Relaxed structures: Zn0.5Cd0.5Se/Zn0.1875Cd0.0625Mg0.75Se on InP(001)

Each layer is strained to the substrate's lattice, and an alloy is one quasirandom cell.

A superlattice of the two layers (Cd13Mg18Se48Zn17), relaxed in r2SCAN:
96
Lattice="8.3226 0 0 0 8.3226 0 0 0 35.2593" pbc="T T T"
Zn 0.013 0.012 0.76
Cd 4.14 0.003 0.785
Cd 0.014 4.164 0.768
Cd 4.141 4.165 0.753
Se 6.362 0.101 2.211
Se 6.235 4.071 2.342
Se 1.955 8.306 2.283
Se 2.082 4.18 2.41
Zn 2.044 2.047 3.68
Zn 6.283 2.047 3.701
Zn 2.044 6.28 3.724
Cd 6.292 6.289 3.753
Se 4.155 1.961 4.98
Se 0.01 2.082 5.106
Se 4.04 6.355 5.13
Se 0.134 6.241 5.259
Zn 0.037 0.045 6.523
Zn 4.12 0.045 6.512
Zn 0.036 4.116 6.535
Cd 4.112 4.11 6.526
Se 6.239 0.009 7.791
Se 2.08 0.126 7.922
Se 6.354 4.164 7.925
Se 1.956 4.05 8.058
Zn 2.047 2.043 9.46
Cd 6.294 2.037 9.48
Cd 2.039 6.296 9.46
Cd 6.293 6.297 9.472
Se 4.046 2.081 10.866
Se 0.133 1.943 11.003
Se 4.162 6.237 11.012
Se 0.008 6.365 11.149
Cd 4.106 0.049 12.546
Cd 0.047 4.106 12.519
Zn 0.048 0.04 12.568
Cd 4.098 4.107 12.555
Se 6.342 0.143 13.953
Se 1.976 0.014 14.114
Se 6.249 4.029 14.067
Se 2.055 4.15 14.227
Cd 6.272 6.283 15.43
Zn 2.049 2.049 15.542
Zn 6.274 2.048 15.5
Zn 2.048 6.275 15.497
Se 4.179 2.07 16.834
Se 8.303 2.011 16.929
Se 4.067 6.245 16.882
Se 0.088 6.297 16.975
Mg 4.16 0.002 18.331
Mg 4.161 4.156 18.344
Mg 0.003 4.15 18.367
Zn 8.32 8.313 18.368
Se 2.036 0.019 19.757
Se 2.084 4.142 19.833
Se 6.289 8.268 19.779
Se 6.245 4.218 19.856
Mg 2.078 6.268 21.246
Mg 2.074 2.054 21.287
Mg 6.256 2.059 21.26
Zn 6.261 6.271 21.253
Se 4.173 2.077 22.73
Se 4.224 6.249 22.665
Se 8.27 6.343 22.691
Se 8.317 1.969 22.755
Mg 4.18 4.176 24.188
Cd 8.312 4.174 24.209
Mg 4.175 8.309 24.184
Zn 8.301 8.3 24.198
Se 2.023 8.311 25.607
Se 6.294 8.32 25.634
Se 2.14 4.16 25.737
Se 6.188 4.158 25.76
Mg 2.062 2.037 27.172
Mg 6.257 2.041 27.183
Mg 2.066 6.275 27.165
Mg 6.258 6.277 27.169
Se 4.164 6.252 28.626
Se 8.315 2.02 28.703
Se 4.165 2.071 28.654
Se -0.001 6.294 28.673
Mg 4.18 4.179 30.131
Mg 8.313 4.175 30.121
Mg 4.174 8.307 30.124
Zn 8.303 8.299 30.11
Se 2.016 8.31 31.503
Se 2.071 4.173 31.583
Se 6.306 8.269 31.571
Se 6.263 4.224 31.65
Mg 2.049 2.054 32.996
Mg 6.29 2.061 33.044
Mg 2.043 6.27 33.041
Zn 6.284 6.276 33.046
Se 4.149 2.071 34.416
Se 4.219 6.259 34.401
Se 0.03 1.978 34.547
Se 8.267 6.352 34.533
